Relaxed structures from a DFT study of the reaction IrF* → Ir* + F* on Ir(211) precovered with 11.0 O per nm²

They can include metastable forms and reference structures, such as a clean host or a free molecule. Learned potentials proposed many of the starting structures, and made any amorphous part.

A slab (Ir72O12), relaxed in rev-vdW-DF2 with the first 36 atoms held:
84
Lattice="10.5678 0 0 -2.1136 10.3543 0 0 0 25" pbc="T T F"
Ir 9.511 0.863 6
Ir 7.397 2.589 6
Ir 5.284 4.314 6
Ir 3.17 6.04 6
Ir 1.057 7.766 6
Ir -1.057 9.492 6
Ir 3.523 0 6.788
Ir 1.409 1.726 6.788
Ir -0.705 3.451 6.788
Ir 7.75 5.177 6.788
Ir 5.636 6.903 6.788
Ir 3.523 8.629 6.788
Ir 5.988 0.863 7.575
Ir 3.875 2.589 7.575
Ir 1.761 4.314 7.575
Ir -0.352 6.04 7.575
Ir 8.102 7.766 7.575
Ir 5.988 9.492 7.575
Ir 0 0 8.363
Ir 8.454 1.726 8.363
Ir 6.341 3.451 8.363
Ir 4.227 5.177 8.363
Ir 2.114 6.903 8.363
Ir 0 8.629 8.363
Ir 2.466 0.863 9.151
Ir 0.352 2.589 9.151
Ir 8.806 4.314 9.151
Ir 6.693 6.04 9.151
Ir 4.579 7.766 9.151
Ir 2.466 9.492 9.151
Ir 7.045 0 9.938
Ir 4.932 1.726 9.938
Ir 2.818 3.451 9.938
Ir 0.705 5.177 9.938
Ir -1.409 6.903 9.938
Ir 7.045 8.629 9.938
Ir 9.502 0.837 10.728
Ir 7.386 2.58 10.727
Ir 5.273 4.303 10.732
Ir 3.153 6.017 10.737
Ir 1.057 7.763 10.719
Ir -1.066 9.47 10.726
Ir 7.748 5.2 11.443
Ir 1.408 1.699 11.482
Ir 9.856 3.425 11.5
Ir 5.62 6.893 11.503
Ir 3.508 8.614 11.514
Ir 1.4 10.332 11.497
Ir 3.897 2.595 12.245
Ir 5.988 9.485 12.248
Ir 6.016 0.872 12.278
Ir 1.739 4.32 12.252
Ir -0.352 6.04 12.258
Ir 8.091 7.767 12.338
Ir 0.023 8.664 13.05
Ir 0.049 0.042 13.055
Ir 8.504 1.741 13.085
Ir 4.233 5.2 13.095
Ir 2.151 6.942 13.082
Ir 6.291 3.4 13.153
Ir 0.353 2.69 13.829
Ir 8.786 4.321 13.754
Ir 2.453 0.887 13.872
Ir 6.742 5.987 13.857
Ir 4.579 7.74 13.887
Ir 2.437 9.488 13.861
Ir 4.903 1.664 14.536
Ir 2.753 3.422 14.674
Ir 0.581 5.134 14.705
Ir 9.085 6.805 14.772
O 7.041 4.192 14.869
O -0.324 8.304 14.94
Ir 7.029 8.468 14.875
O 8.222 9.948 14.904
Ir 4.896 10.343 14.854
O 8.238 1.426 14.973
O 3.899 4.846 15.016
O 1.853 6.539 14.974
O 5.762 6.954 15.344
O 3.636 8.82 15.323
O 3.688 0.229 15.369
O 1.538 2.016 15.363
O -0.6 5.724 16.116
O 6.021 9.46 16.191
